Relaxed structures from a DFT study of the reaction Cl(g) + H* → HCl(g) (abstraction by a radical) at a surface Ge atom next to Si on H-covered Si(001)-2×1

They can include metastable forms and reference structures, such as a clean host or a free molecule. Learned potentials proposed many of the starting structures, and made any amorphous part.

A slab (GeH47Si111, net moment 1 μB), relaxed in r2SCAN+rVV10 with the first 64 atoms held:
159
Lattice="15.3748 0 0 0 15.3748 0 0 0 27.5" pbc="T T F"
H 1.922 0.789 6
H 5.766 0.789 6
H 9.609 0.789 6
H 13.453 0.789 6
H 1.922 3.055 6
H 5.766 3.055 6
H 9.609 3.055 6
H 13.453 3.055 6
H 1.922 4.633 6
H 5.766 4.633 6
H 9.609 4.633 6
H 13.453 4.633 6
H 1.922 6.899 6
H 5.766 6.899 6
H 9.609 6.899 6
H 13.453 6.899 6
H 1.922 8.476 6
H 5.766 8.476 6
H 9.609 8.476 6
H 13.453 8.476 6
H 1.922 10.742 6
H 5.766 10.742 6
H 9.609 10.742 6
H 13.453 10.742 6
H 1.922 12.32 6
H 5.766 12.32 6
H 9.609 12.32 6
H 13.453 12.32 6
H 1.922 14.586 6
H 5.766 14.586 6
H 9.609 14.586 6
H 13.453 14.586 6
Si 1.922 1.922 6.968
Si 5.766 1.922 6.968
Si 9.609 1.922 6.968
Si 13.453 1.922 6.968
Si 1.922 5.766 6.968
Si 5.766 5.766 6.968
Si 9.609 5.766 6.968
Si 13.453 5.766 6.968
Si 1.922 9.609 6.968
Si 5.766 9.609 6.968
Si 9.609 9.609 6.968
Si 13.453 9.609 6.968
Si 1.922 13.453 6.968
Si 5.766 13.453 6.968
Si 9.609 13.453 6.968
Si 13.453 13.453 6.968
Si 0 1.922 8.327
Si 3.844 1.922 8.327
Si 7.687 1.922 8.327
Si 11.531 1.922 8.327
Si 0 5.766 8.327
Si 3.844 5.766 8.327
Si 7.687 5.766 8.327
Si 11.531 5.766 8.327
Si 0 9.609 8.327
Si 3.844 9.609 8.327
Si 7.687 9.609 8.327
Si 11.531 9.609 8.327
Si 0 13.453 8.327
Si 3.844 13.453 8.327
Si 7.687 13.453 8.327
Si 11.531 13.453 8.327
Si 3.876 0 9.683
Si 7.654 0 9.684
Si 11.565 0 9.683
Si 15.342 0 9.684
Si 3.876 3.843 9.683
Si 7.656 3.844 9.685
Si 11.565 3.844 9.684
Si 15.343 3.843 9.682
Si 3.876 7.687 9.685
Si 7.654 7.687 9.685
Si 11.56 7.687 9.687
Si 15.34 7.688 9.684
Si 3.876 11.532 9.683
Si 7.656 11.53 9.685
Si 11.565 11.53 9.684
Si 15.343 11.532 9.682
Si 1.922 0 10.958
Si 9.61 0 10.955
Si 1.922 3.843 10.957
Si 9.61 3.844 10.962
Si 1.921 7.687 10.958
Si 9.605 7.687 10.965
Si 1.922 11.531 10.957
Si 9.61 11.53 10.962
Si 5.764 0 11.124
Si 13.453 0 11.125
Si 5.764 3.841 11.123
Si 13.455 3.842 11.123
Si 5.765 7.687 11.127
Si 13.451 7.687 11.127
Si 5.764 11.534 11.123
Si 13.455 11.533 11.123
Si 1.922 1.922 12.273
Si 9.61 1.92 12.272
Si 1.921 5.765 12.273
Si 9.611 5.769 12.285
Si 1.921 9.61 12.273
Si 9.611 9.605 12.285
Si 1.922 13.453 12.274
Si 9.61 13.455 12.272
Si 5.764 1.921 12.526
Si 13.453 1.922 12.526
Si 5.759 5.762 12.524
Si 13.455 5.761 12.524
Si 5.759 9.613 12.524
Si 13.455 9.614 12.524
Si 5.765 13.454 12.526
Si 13.453 13.453 12.526
Si 0.109 1.922 13.766
Si 3.734 1.922 13.767
Si 7.797 1.915 13.764
Si 11.422 1.921 13.766
Si 7.783 5.74 13.766
Si 0.109 5.764 13.766
Si 3.731 5.765 13.767
Si 11.431 5.76 13.772
Si 0.109 9.61 13.766
Si 3.731 9.61 13.768
Si 7.782 9.636 13.766
Si 11.43 9.614 13.772
Si 0.109 13.453 13.767
Si 3.734 13.453 13.767
Si 7.797 13.461 13.763
Si 11.422 13.454 13.766
Si 0.717 0 14.986
Si 3.125 0 14.987
Si 8.406 0 14.986
Si 10.814 0 14.986
Si 0.716 3.843 14.986
Si 3.125 3.843 14.987
Si 8.404 3.829 14.986
Si 10.812 3.839 14.988
Si 0.716 7.687 14.985
Si 3.124 7.687 14.986
Ge 8.41 7.687 15.009
Si 10.863 7.687 14.994
Si 0.717 11.531 14.987
Si 3.125 11.532 14.987
Si 8.404 11.547 14.986
Si 10.812 11.535 14.988
H 0.182 0 16.38
H 3.66 0.001 16.381
H 7.869 -0.001 16.379
H 11.35 0 16.38
H 0.18 3.844 16.38
H 3.661 3.844 16.381
H 7.868 3.829 16.38
H 11.346 3.835 16.383
H 0.181 7.687 16.378
H 3.658 7.687 16.38
H 11.407 7.688 16.383
H 0.181 11.531 16.38
H 3.661 11.532 16.381
H 7.867 11.546 16.379
H 11.345 11.54 16.383
